Relaxed structures from a DFT study of the 180° domain wall on (10-10) in wurtzite Al0.833Sc0.083Y0.083N

They can include metastable forms and reference structures, such as a clean host or a free molecule. Learned potentials proposed many of the starting structures, and made any amorphous part.

The alloy with the wall at one place (Al90N108Sc9Y9), relaxed in r2SCAN+rVV10:
216
Lattice="10.0918 0 0.0022 0 9.6034 -0.0057 0.0047 1.5873 24.9857" pbc="T T T"
N 7.949 8.425 0.784
N 2.787 2.21 0.933
N 7.798 5.504 0.879
N 2.782 5.648 0.873
Al 9.83 8.629 0.913
Al 4.682 2.26 1.017
Al 9.811 2.354 1.019
Al 9.742 5.513 0.953
Al 4.693 5.59 0.96
N 2.702 8.677 1.013
Al 4.619 8.678 1.001
N 7.917 2.481 1.202
N 0.209 0.676 1.839
Al 2.151 0.69 1.827
Al 7.238 7.04 1.776
Y 7.294 0.544 1.878
N 5.09 0.667 1.911
Sc 2.276 3.948 1.869
N 5.223 3.941 1.865
N 0.231 3.957 1.853
Al 7.214 4.039 1.864
N 0.264 7.076 1.864
Al 2.157 7.09 1.851
N 5.328 7.126 1.861
N 7.899 4.215 3.59
N 2.842 6.952 3.616
N 7.794 7.151 3.602
Al 4.577 0.732 3.717
Al 9.837 0.662 3.741
N 2.681 0.821 3.657
Al 4.645 3.952 3.747
Al 9.77 4.004 3.67
Al 4.73 7.065 3.675
Al 9.724 7.113 3.679
N 7.991 0.476 3.889
N 2.769 3.933 3.883
Al 2.139 2.344 4.649
N 5.06 2.332 4.602
N 0.202 2.353 4.601
Y 7.299 2.365 4.605
N 0.284 5.546 4.586
Al 2.173 5.517 4.646
N 5.32 5.515 4.647
Al 7.253 5.635 4.566
Al 7.221 8.61 4.649
N 0.243 8.664 4.611
N 5.215 8.687 4.593
Sc 2.29 8.662 4.652
N 7.929 5.715 6.305
Al 4.54 2.31 6.419
Al 9.814 5.564 6.401
N 7.866 8.549 6.408
Al 9.761 8.657 6.414
N 2.611 2.276 6.517
Al 9.895 2.342 6.514
Al 4.625 5.527 6.452
N 2.74 5.557 6.468
Al 4.733 8.708 6.456
N 8.064 2.331 6.592
N 2.843 8.735 6.662
N 5.352 0.752 7.122
N 0.347 7.124 7.257
N 0.163 0.653 7.426
Sc 7.424 0.658 7.417
N 4.99 3.898 7.395
N 0.259 3.985 7.432
Al 2.202 3.955 7.413
Al 2.223 7.117 7.417
N 5.286 7.091 7.392
Al 7.216 7.099 7.351
Al 2.093 0.682 7.461
Y 7.229 4.041 7.499
N 7.729 7.024 9.181
Sc 9.819 7.088 9.229
N 2.592 0.725 9.283
Y 4.806 0.722 9.256
Al 9.771 0.717 9.338
N 2.731 3.926 9.255
Al 9.824 3.924 9.325
Al 4.628 3.955 9.291
Al 4.719 7.043 9.263
N 2.756 7.078 9.254
N 7.789 0.693 9.499
N 7.966 3.985 9.521
Al 2.13 2.35 10.142
N 0.252 2.31 10.168
Al 2.204 5.496 10.211
N 5.292 5.49 10.18
Al 7.257 8.568 10.183
Al 2.17 8.684 10.158
N 0.298 8.792 10.248
Al 7.31 2.416 10.266
N 5.413 2.55 10.289
N 0.327 5.434 10.28
Al 7.225 5.517 10.28
N 5.371 8.481 10.289
N 2.812 2.45 11.894
N 7.959 8.399 11.871
N 2.792 8.547 11.929
Al 4.695 2.394 12.033
Al 9.793 2.36 11.998
N 7.939 2.513 11.98
N 2.817 5.505 12.015
Al 4.7 5.497 12.025
Al 4.67 8.605 12.033
Al 9.811 8.62 12.037
N 7.821 5.501 12.12
Al 9.754 5.491 12.061
N 0.329 3.91 12.828
Al 2.241 3.939 12.862
N 5.269 3.934 12.934
Al 7.2 3.901 12.898
N 0.3 7.062 12.95
Al 2.215 7.051 12.895
N 5.254 7.064 12.915
Al 7.191 7.087 12.883
Sc 2.355 10.315 12.903
N 5.02 10.3 12.943
Y 7.425 10.252 12.917
N 0.062 10.296 12.967
N 7.277 3.646 14.749
N 7.222 7.411 14.718
Al 5.325 3.83 14.824
N 2.444 3.878 14.773
N 2.356 7.117 14.81
Al 5.326 7.198 14.804
Sc 0.327 3.863 14.871
Al 0.41 7.139 14.864
Al 0.309 10.276 14.893
N 2.221 10.332 14.948
Al 5.313 10.309 14.886
N 7.2 10.339 15.063
Al 2.954 5.495 15.645
N 4.912 5.525 15.695
Y 7.74 5.525 15.699
Al 2.861 8.725 15.704
N 4.732 8.727 15.737
Al 7.866 2.242 15.84
Al 2.864 2.297 15.779
N 4.753 2.279 15.762
N 9.954 5.632 15.818
N 9.822 8.686 15.76
Al 7.888 8.797 15.755
N 9.766 2.156 15.865
N 2.347 5.384 17.418
N 2.276 8.811 17.459
N 7.241 8.865 17.506
Al 0.329 2.243 17.635
N 2.236 2.28 17.609
Al 5.374 2.277 17.574
Al 0.475 5.471 17.578
Al 5.294 5.464 17.607
Al 0.413 8.744 17.562
Al 5.359 8.745 17.557
N 7.293 2.304 17.67
N 7.143 5.265 17.776
N 4.696 3.841 18.366
Al 2.828 3.892 18.421
Al 2.868 10.275 18.444
N 9.858 3.898 18.475
Sc 2.722 7.106 18.542
N 4.902 7.138 18.495
N 4.785 10.31 18.518
Al 7.893 10.316 18.487
N 9.807 10.259 18.52
Al 7.957 3.82 18.567
N 0.165 7.093 18.558
Y 7.96 7.105 18.557
N 2.179 4.137 20.188
N 2.193 10.019 20.187
Sc 5.463 3.886 20.29
Al 0.28 3.955 20.33
Al 0.314 10.184 20.323
N 7.378 10.237 20.316
Al 5.447 10.255 20.344
Al 5.373 7.146 20.366
N 7.574 3.857 20.451
Al 0.428 7.104 20.468
N 2.275 7.119 20.585
N 7.256 7.103 20.575
N 4.705 5.579 21.143
Y 2.715 2.267 21.228
N 4.932 2.18 21.314
Al 8.008 2.183 21.265
N 10.003 2.255 21.286
Al 2.839 5.526 21.266
Al 7.977 5.537 21.33
N 9.887 5.517 21.336
Al 2.907 8.681 21.307
N 4.818 8.724 21.298
Al 7.901 8.684 21.329
N 9.812 8.665 21.305
N 7.317 1.985 23.006
N 7.298 5.7 23.038
Al 5.419 2.123 23.135
Sc 5.246 5.561 23.111
Al 0.387 8.681 23.112
N 2.28 8.733 23.113
Al 5.421 8.737 23.149
N 7.323 8.67 23.11
Al 0.385 2.282 23.217
Al 0.429 5.484 23.18
N 2.405 5.458 23.167
N 2.25 2.255 23.364
Al 8.013 10.155 23.942
Y 7.729 3.871 24.037
Al 7.944 7.143 23.981
N 9.911 7.096 24.021
Al 2.873 7.17 23.999
N 9.932 10.261 23.985
N 4.945 3.721 24.105
Al 2.894 3.824 24.08
N 10.003 3.901 24.087
N 4.779 7.262 24.079
Al 2.839 10.256 24.097
N 4.771 10.25 24.083

The alloy with the wall at one place (Al90N108Sc9Y9), relaxed in r2SCAN+rVV10:
216
Lattice="10.0918 0 0.01 0 9.6034 -0.0063 0.0242 1.5858 24.9813" pbc="T T T"
N 7.909 2.584 0.841
N 7.919 8.437 0.822
N 2.69 2.346 0.933
Al 9.808 2.411 0.943
Sc 10.025 8.626 0.924
N 2.574 8.68 0.931
Al 4.615 2.336 0.973
Al 4.759 5.508 0.969
Al 4.575 8.699 0.984
N 2.861 5.53 1.067
Al 9.798 5.497 1.075
N 7.894 5.54 1.198
N 5.057 0.719 1.821
Y 7.301 0.676 1.752
Al 2.133 0.751 1.811
Al 2.174 3.944 1.824
N 5.297 7.122 1.843
N 0.21 0.849 1.9
N 0.304 3.922 1.876
N 5.323 3.895 1.863
Al 7.258 3.978 1.886
Al 7.253 7.09 1.916
N 0.364 6.945 2.035
Al 2.227 7.055 1.957
N 2.689 0.572 3.578
Al 4.564 0.656 3.633
N 2.766 4.034 3.577
N 7.91 4.051 3.64
Al 9.795 3.932 3.721
Al 4.63 3.969 3.656
Al 4.735 7.094 3.68
N 7.989 0.519 3.811
Al 9.836 0.699 3.779
N 2.823 7.11 3.777
N 7.853 7.102 3.75
Al 9.769 7.065 3.789
N 5.386 8.724 4.405
N 4.863 2.306 4.619
Al 2.192 5.483 4.583
N 5.341 5.498 4.59
Al 7.259 5.523 4.592
Al 7.283 8.646 4.625
Al 2.167 8.708 4.594
N 0.18 2.334 4.676
Sc 2.344 2.318 4.664
Y 7.172 2.304 4.7
N 0.278 5.494 4.689
N 0.263 8.665 4.675
N 2.89 5.226 6.317
N 2.837 8.952 6.338
Al 4.772 5.398 6.435
N 7.783 5.442 6.425
Sc 4.908 8.758 6.413
Al 9.806 2.33 6.542
Al 9.699 5.469 6.484
N 7.701 8.679 6.532
Al 9.674 8.693 6.494
Al 4.622 2.345 6.55
N 2.758 2.293 6.72
N 7.954 2.349 6.694
Y 2.29 7.074 7.337
N 0.227 0.669 7.382
Al 2.131 0.708 7.418
Al 7.303 0.781 7.438
N 5.431 0.877 7.365
N 0.272 3.943 7.434
Al 2.174 3.886 7.431
N 5.344 3.877 7.401
Al 7.258 3.897 7.447
Al 7.219 6.984 7.396
N 0.065 7.086 7.379
N 5.243 6.957 7.47
N 7.864 6.805 9.145
Al 9.792 0.763 9.223
N 7.901 0.91 9.18
N 2.786 3.918 9.238
Al 4.689 3.909 9.233
N 7.857 3.9 9.224
Al 9.742 6.967 9.233
N 2.6 0.659 9.279
Sc 4.715 0.71 9.315
Al 9.748 3.923 9.27
Al 4.705 7.059 9.352
N 2.815 7.084 9.461
N 0.219 2.329 10.115
Al 2.13 2.342 10.085
Al 7.275 2.382 10.123
Al 7.142 5.369 10.067
N 5.218 5.458 10.126
N 5.344 2.442 10.21
N 0.317 5.47 10.174
Al 2.255 5.466 10.206
N 0.079 8.664 10.152
Al 2.12 8.659 10.164
Y 7.533 8.681 10.223
N 5.269 8.589 10.274
N 2.229 2.435 11.944
N 7.197 5.195 11.894
Al 0.325 2.343 12.029
N 7.409 2.279 12.01
Al 5.316 5.401 12.028
N 2.249 8.6 12.005
Al 5.462 2.322 12.083
Al 0.457 5.471 12.089
N 2.37 5.463 12.107
Al 0.361 8.675 12.101
Al 5.388 8.708 12.164
N 7.27 8.85 12.384
Al 7.932 3.828 12.891
Al 2.894 3.862 12.937
N 9.835 3.917 12.948
Al 2.905 7.088 12.918
Sc 2.784 10.34 12.939
N 4.839 10.349 12.936
N 4.792 3.849 12.988
Y 7.873 6.895 13.011
N 4.844 7.047 12.967
N 10.075 7.068 13.001
N 9.929 10.319 12.993
Al 7.957 10.424 13.007
N 7.243 1.022 14.718
N 2.212 3.737 14.705
N 7.378 3.946 14.716
Al 0.33 3.858 14.767
Al 5.439 3.883 14.786
Al 0.488 7.134 14.816
N 2.382 7.223 14.755
Al 5.375 10.412 14.764
Al 5.306 7.028 14.852
Al 0.414 10.319 14.857
N 7.147 6.853 15.005
N 2.29 10.323 14.962
Al 2.885 2.304 15.74
N 4.771 2.338 15.716
N 9.841 2.289 15.728
Al 7.913 2.429 15.675
Sc 2.787 5.442 15.733
N 4.828 5.401 15.712
N 9.938 5.511 15.711
Al 2.932 8.746 15.74
N 4.875 8.763 15.662
Y 7.809 8.752 15.699
Al 7.931 5.405 15.778
N 10.058 8.697 15.763
N 7.206 2.508 17.399
Al 0.442 2.313 17.513
Al 5.341 2.357 17.537
N 7.299 5.399 17.548
Al 5.394 5.455 17.512
N 2.35 2.348 17.573
Al 0.375 5.478 17.564
Al 0.533 8.713 17.574
N 2.426 8.713 17.592
Al 5.267 8.71 17.552
N 2.241 5.448 17.734
N 7.117 8.63 17.729
N 4.708 7.051 18.241
N 9.789 3.872 18.324
Al 7.886 3.897 18.431
Al 2.921 3.889 18.547
N 4.825 3.913 18.535
Al 2.835 7.073 18.485
N 10.075 7.115 18.512
N 0.045 10.311 18.48
Al 2.889 10.347 18.51
N 4.838 10.351 18.537
Sc 7.977 7.045 18.568
Y 7.901 10.421 18.573
N 2.355 3.835 20.343
N 7.413 3.842 20.31
Sc 0.28 3.877 20.311
N 2.333 10.354 20.341
Al 5.428 3.839 20.373
Al 0.433 7.121 20.378
N 2.414 7.104 20.401
Y 5.274 7.117 20.377
Al 0.443 10.295 20.356
Al 5.364 10.368 20.446
N 7.488 7.092 20.563
N 7.238 10.331 20.614
N 9.913 8.708 21.24
N 9.804 2.172 21.314
Al 2.939 2.302 21.291
N 4.844 2.323 21.342
Al 2.877 5.389 21.276
Al 7.97 5.438 21.282
Al 2.86 8.8 21.278
Al 7.972 8.752 21.326
Al 7.899 2.278 21.397
N 4.742 5.262 21.383
N 9.879 5.608 21.361
N 4.702 8.934 21.425
N 7.259 5.2 22.966
N 2.263 8.84 23.039
N 7.267 8.9 23.03
Al 0.401 2.279 23.073
N 2.301 2.29 23.1
N 2.283 5.339 23.052
Al 5.39 5.342 23.131
Al 0.415 5.47 23.14
Al 0.4 8.717 23.061
Al 5.419 2.288 23.196
N 7.335 2.287 23.238
Al 5.394 8.816 23.16
N 9.904 10.296 23.848
Al 2.873 3.843 23.999
Al 8 3.869 23.979
N 9.931 3.865 23.984
Sc 2.753 7.1 24.01
N 5.045 7.072 24.021
Y 7.755 7.054 24.029
Al 2.854 10.328 23.983
Al 8.005 10.285 23.962
N 4.792 3.843 24.077
N 0.059 7.108 24.106
N 4.769 10.33 24.092

The alloy with the wall at one place (Al90N108Sc9Y9), relaxed in r2SCAN+rVV10:
216
Lattice="10.0918 0 0 0 9.6034 0 0.049 1.5694 24.9823" pbc="T T T"
N 7.91 2.583 0.846
N 7.922 8.447 0.83
N 2.69 2.351 0.928
Al 9.809 2.413 0.942
Sc 10.027 8.63 0.92
N 2.577 8.684 0.928
Al 4.618 2.342 0.96
Al 4.762 5.511 0.956
Al 4.581 8.704 0.974
N 2.863 5.535 1.061
Al 9.802 5.5 1.076
N 7.899 5.541 1.208
N 5.062 0.726 1.802
Y 7.305 0.683 1.772
Al 2.135 0.756 1.807
Al 2.173 3.95 1.818
N 5.329 3.902 1.843
N 5.303 7.123 1.826
N 0.211 0.852 1.913
N 0.303 3.924 1.89
Al 7.263 3.977 1.894
Al 7.258 7.095 1.917
N 0.37 6.95 2.045
Al 2.233 7.06 1.954
N 2.694 0.578 3.572
Al 4.571 0.671 3.611
N 2.768 4.045 3.565
Al 4.636 3.977 3.627
Al 9.802 3.931 3.737
N 7.914 4.038 3.655
Al 4.747 7.097 3.659
N 7.999 0.542 3.834
Al 9.846 0.707 3.793
N 2.834 7.116 3.776
N 7.867 7.106 3.752
Al 9.78 7.071 3.795
N 5.415 8.733 4.356
N 4.865 2.328 4.579
Al 2.189 5.488 4.576
N 5.359 5.5 4.565
Al 7.28 5.525 4.59
Al 2.165 8.713 4.586
Al 7.313 8.652 4.627
N 0.195 2.333 4.707
Sc 2.351 2.33 4.654
Y 7.175 2.305 4.748
N 0.282 5.505 4.711
N 0.266 8.669 4.705
N 2.895 5.202 6.298
Sc 4.899 8.766 6.337
N 2.848 8.964 6.313
Al 4.77 5.372 6.391
N 7.819 5.457 6.435
Al 4.616 2.383 6.506
Al 9.737 5.5 6.525
Al 9.839 2.312 6.584
N 7.735 8.67 6.55
Al 9.729 8.683 6.554
N 2.775 2.315 6.719
N 8.003 2.324 6.748
N 5.414 0.889 7.199
N 5.378 3.882 7.347
Al 7.189 6.984 7.349
Y 2.444 7.071 7.346
N 0.292 0.665 7.445
Al 2.215 0.716 7.397
Al 7.281 0.771 7.415
N 0.261 3.944 7.424
Al 2.174 3.894 7.416
Al 7.305 3.897 7.427
N 5.154 6.956 7.384
N 0.131 7.092 7.468
N 7.243 0.891 9.241
N 7.225 6.819 9.188
N 2.465 0.68 9.329
Sc 5.149 0.762 9.251
Al 0.341 3.92 9.329
Al 5.427 3.923 9.299
N 7.355 3.87 9.279
N 2.255 3.953 9.313
Al 5.341 6.954 9.31
Al 0.461 0.699 9.35
Al 0.394 7.074 9.373
N 2.287 7.045 9.521
Al 7.942 2.334 10.143
Al 7.917 5.383 10.14
N 9.87 2.29 10.176
Al 2.865 2.401 10.188
N 4.75 5.434 10.2
Y 7.846 8.684 10.152
N 10.073 8.715 10.238
N 4.746 2.481 10.278
Al 2.878 5.453 10.273
N 9.839 5.499 10.254
N 4.851 8.531 10.259
Al 2.912 8.625 10.271
N 2.202 2.444 11.931
N 7.202 5.235 11.856
Al 0.329 2.342 12.016
Al 5.44 2.334 12.036
N 7.37 2.303 11.963
Al 5.34 5.406 12.011
N 2.361 8.615 12.046
Al 0.447 5.479 12.064
N 2.347 5.463 12.104
Al 0.473 8.685 12.07
Al 5.352 8.708 12.116
N 7.217 8.873 12.232
Al 7.909 3.845 12.885
N 9.825 3.918 12.937
N 4.842 10.358 12.926
Al 2.884 3.868 12.951
N 4.797 3.86 12.99
N 4.863 7.041 12.973
Y 7.881 6.959 12.972
Al 2.918 7.073 12.963
N 10.105 7.094 12.98
N 9.94 10.311 12.976
Sc 2.791 10.371 12.984
Al 7.932 10.416 12.954
N 7.254 1 14.677
N 2.211 3.728 14.712
N 7.371 3.941 14.71
Al 5.382 10.407 14.749
Al 0.324 3.855 14.76
Al 5.436 3.882 14.781
Al 5.324 7.028 14.846
Al 0.488 7.133 14.811
N 2.385 7.212 14.781
Al 0.404 10.313 14.852
N 7.173 6.869 14.973
N 2.284 10.316 14.988
N 4.775 2.332 15.711
N 9.838 2.285 15.715
Al 7.912 2.418 15.655
Sc 2.795 5.432 15.744
N 4.84 5.404 15.711
N 9.939 5.509 15.697
N 4.884 8.761 15.664
Y 7.817 8.755 15.722
Al 2.886 2.299 15.751
Al 7.936 5.409 15.758
Al 2.938 8.74 15.752
N 10.059 8.692 15.759
N 7.209 2.498 17.385
Al 0.441 2.31 17.509
Al 5.344 2.353 17.532
N 7.304 5.4 17.533
Al 5.4 5.454 17.511
N 2.35 2.348 17.579
Al 0.374 5.476 17.561
Al 0.537 8.711 17.578
N 2.429 8.711 17.601
Al 5.266 8.708 17.555
N 2.241 5.445 17.738
N 7.116 8.626 17.745
N 4.709 7.047 18.242
N 9.789 3.87 18.311
Al 7.887 3.893 18.417
Al 2.924 3.887 18.55
N 4.829 3.909 18.53
Al 2.837 7.069 18.49
N 10.077 7.112 18.504
N 0.045 10.309 18.482
Al 2.89 10.346 18.514
N 4.839 10.35 18.538
Sc 7.98 7.038 18.573
Y 7.903 10.422 18.58
N 2.356 3.834 20.344
N 7.416 3.841 20.302
Sc 0.28 3.876 20.309
N 2.334 10.354 20.343
Al 5.43 3.838 20.369
Al 0.435 7.119 20.38
N 2.415 7.103 20.403
Y 5.277 7.118 20.377
Al 0.444 10.294 20.359
Al 5.364 10.368 20.446
N 7.49 7.09 20.566
N 7.238 10.329 20.62
N 9.914 8.707 21.233
N 9.805 2.172 21.306
Al 2.939 2.302 21.291
N 4.845 2.324 21.339
Al 2.878 5.389 21.276
Al 7.971 5.435 21.283
Al 2.861 8.8 21.279
Al 7.974 8.751 21.33
Al 7.9 2.279 21.399
N 4.744 5.261 21.377
N 9.88 5.605 21.352
N 4.703 8.935 21.424
N 7.262 5.198 22.967
N 2.282 5.34 23.05
N 2.262 8.842 23.038
N 7.271 8.898 23.037
Al 0.401 2.28 23.076
N 2.3 2.29 23.099
Al 5.392 5.343 23.125
Al 0.414 5.47 23.142
Al 0.399 8.718 23.065
Al 5.42 2.29 23.192
N 7.337 2.287 23.238
Al 5.397 8.817 23.158
N 9.904 10.297 23.844
Al 2.872 3.844 23.995
Al 8.001 3.867 23.984
N 9.933 3.865 23.981
Sc 2.753 7.101 24.005
N 5.046 7.073 24.011
Y 7.756 7.051 24.036
Al 2.855 10.329 23.981
Al 8.006 10.287 23.968
N 4.79 3.845 24.067
N 0.061 7.108 24.111
N 4.769 10.33 24.084

The alloy with the wall at one place (Al90N108Sc9Y9), relaxed in r2SCAN+rVV10:
216
Lattice="10.0918 0 0 0 9.6034 0 0.049 1.5694 24.9823" pbc="T T T"
N 7.92 2.583 0.842
N 7.931 8.434 0.822
N 2.703 2.344 0.938
Al 9.82 2.41 0.934
Sc 10.037 8.623 0.915
N 2.587 8.678 0.935
Al 4.628 2.334 0.977
Al 4.771 5.506 0.973
Al 4.587 8.697 0.988
N 2.874 5.528 1.072
Al 9.81 5.495 1.069
N 7.906 5.538 1.201
Al 2.146 0.75 1.816
N 5.071 0.717 1.826
Y 7.314 0.674 1.751
Al 2.187 3.942 1.829
N 5.31 7.121 1.847
N 0.223 0.847 1.9
N 0.317 3.92 1.879
N 5.337 3.893 1.867
Al 7.271 3.976 1.889
Al 7.267 7.088 1.919
N 0.377 6.943 2.038
Al 2.24 7.054 1.962
N 2.703 0.571 3.585
Al 4.578 0.654 3.639
N 2.78 4.031 3.581
N 7.926 4.048 3.642
Al 9.811 3.929 3.715
Al 4.645 3.967 3.66
Al 4.749 7.092 3.683
N 8.005 0.513 3.809
Al 9.852 0.695 3.77
N 2.838 7.108 3.782
N 7.868 7.099 3.753
Al 9.784 7.063 3.784
N 5.399 8.721 4.412
N 4.88 2.306 4.625
Al 2.208 5.481 4.588
N 5.358 5.496 4.594
Al 7.277 5.521 4.596
Al 7.297 8.643 4.627
Al 2.185 8.706 4.603
N 0.197 2.329 4.677
Sc 2.361 2.317 4.673
Y 7.188 2.298 4.696
N 0.294 5.491 4.694
N 0.28 8.663 4.679
N 2.907 5.223 6.32
N 2.857 8.95 6.349
Al 4.787 5.392 6.437
N 7.804 5.438 6.428
Sc 4.926 8.747 6.42
Al 9.824 2.323 6.532
Al 9.72 5.464 6.481
N 7.715 8.675 6.53
Al 9.689 8.691 6.486
Al 4.642 2.344 6.555
N 2.781 2.286 6.73
N 7.971 2.344 6.687
Y 2.303 7.069 7.347
N 0.24 0.666 7.391
Al 2.142 0.705 7.431
Al 7.332 0.778 7.438
N 5.456 0.872 7.363
N 0.298 3.93 7.433
Al 2.204 3.883 7.444
N 5.362 3.88 7.413
Al 7.275 3.892 7.443
Al 7.244 6.979 7.401
N 0.078 7.088 7.381
N 5.263 6.939 7.484
Al 9.833 0.749 9.237
N 7.933 0.897 9.183
N 2.818 3.932 9.247
N 7.872 3.885 9.207
Al 9.773 3.901 9.246
N 7.882 6.832 9.153
Al 9.758 6.996 9.227
N 2.595 0.658 9.294
Sc 4.702 0.724 9.285
Al 4.739 3.929 9.253
Al 4.72 7.018 9.35
N 2.821 7.061 9.466
Al 2.164 2.35 10.135
Al 7.295 2.375 10.139
Al 7.24 5.367 10.111
N 0.331 5.466 10.145
N 0.268 2.327 10.178
N 5.391 2.434 10.215
Al 2.222 5.462 10.229
N 5.318 5.458 10.235
Al 2.114 8.648 10.211
N 0.134 8.665 10.188
Y 7.437 8.694 10.218
N 5.224 8.585 10.254
N 7.971 5.209 11.807
N 2.855 2.474 11.872
Al 9.821 5.404 11.947
N 7.844 2.286 11.96
Al 9.764 2.275 12.023
Al 4.729 2.408 11.974
N 2.727 8.578 11.972
Al 4.623 8.61 12.036
N 2.754 5.459 12.068
Al 4.665 5.468 12.064
Al 9.857 8.776 12.133
N 8 8.944 12.326
Al 7.287 3.837 12.842
Al 7.141 0.845 12.899
N 0.246 3.863 12.885
Al 2.158 3.873 12.876
N 5.348 3.91 12.923
Y 7.399 6.964 12.929
N 0.181 7.051 12.914
Al 2.19 7.063 12.892
N 5.098 10.319 12.853
Sc 2.465 10.358 12.947
N 5.123 7.065 12.981
N 0.345 10.363 12.963
N 7.122 1.06 14.709
N 7.424 3.974 14.735
N 2.212 3.736 14.754
Al 0.306 3.851 14.792
Al 5.466 3.904 14.818
Al 0.403 7.121 14.84
N 2.305 7.219 14.769
Al 5.267 10.415 14.8
Al 5.307 7.059 14.883
Al 0.469 10.33 14.868
N 7.194 6.91 15.03
N 2.36 10.33 15.02
Al 7.906 2.432 15.648
N 9.829 2.267 15.72
N 4.758 2.377 15.728
N 4.841 5.425 15.712
Sc 2.794 5.451 15.716
N 9.923 5.505 15.714
N 4.837 8.757 15.679
Y 7.845 8.833 15.655
Al 2.891 2.328 15.774
Al 7.953 5.436 15.772
Al 2.909 8.722 15.756
N 10.07 8.717 15.756
N 7.211 2.512 17.386
Al 0.44 2.308 17.522
Al 5.349 2.367 17.544
N 7.301 5.405 17.544
Al 5.401 5.463 17.519
N 2.345 2.351 17.596
Al 0.383 5.478 17.57
Al 0.532 8.713 17.586
N 2.42 8.706 17.61
Al 5.281 8.718 17.553
N 2.252 5.45 17.727
N 7.133 8.655 17.691
N 4.722 7.06 18.249
N 9.794 3.872 18.314
Al 7.89 3.902 18.422
N 4.829 3.92 18.539
Al 2.844 7.072 18.492
Sc 7.972 7.063 18.544
N 10.074 7.112 18.502
N 0.043 10.309 18.488
Al 2.892 10.345 18.516
N 4.843 10.357 18.538
Al 2.924 3.895 18.553
Y 7.901 10.431 18.573
N 2.359 3.838 20.35
N 7.42 3.841 20.305
Sc 0.284 3.877 20.313
N 2.338 10.354 20.347
Al 5.435 3.841 20.377
Al 0.435 7.12 20.377
N 2.419 7.101 20.405
Y 5.281 7.116 20.385
Al 0.448 10.294 20.361
Al 5.369 10.369 20.45
N 7.497 7.096 20.548
N 7.242 10.33 20.617
N 9.921 8.707 21.234
N 9.811 2.172 21.308
Al 2.944 2.303 21.294
N 4.85 2.325 21.345
Al 2.883 5.39 21.282
Al 7.976 5.441 21.275
Al 2.865 8.799 21.282
Al 7.98 8.751 21.323
Al 7.905 2.279 21.398
N 4.749 5.261 21.388
N 9.885 5.608 21.353
N 4.707 8.935 21.429
N 7.269 5.201 22.962
N 2.272 8.839 23.044
N 7.276 8.897 23.03
Al 0.41 2.279 23.076
N 2.311 2.289 23.105
N 2.292 5.339 23.059
Al 5.4 5.342 23.134
Al 0.423 5.47 23.141
Al 0.409 8.716 23.064
Al 5.428 2.288 23.198
N 7.344 2.286 23.24
Al 5.404 8.816 23.163
N 9.913 10.295 23.84
Al 2.883 3.842 24.004
Al 8.009 3.87 23.978
N 9.941 3.865 23.976
Sc 2.762 7.1 24.015
N 5.056 7.072 24.024
Y 7.766 7.053 24.032
Al 2.865 10.328 23.987
Al 8.015 10.283 23.962
N 4.803 3.843 24.081
N 0.07 7.108 24.109
N 4.779 10.329 24.095
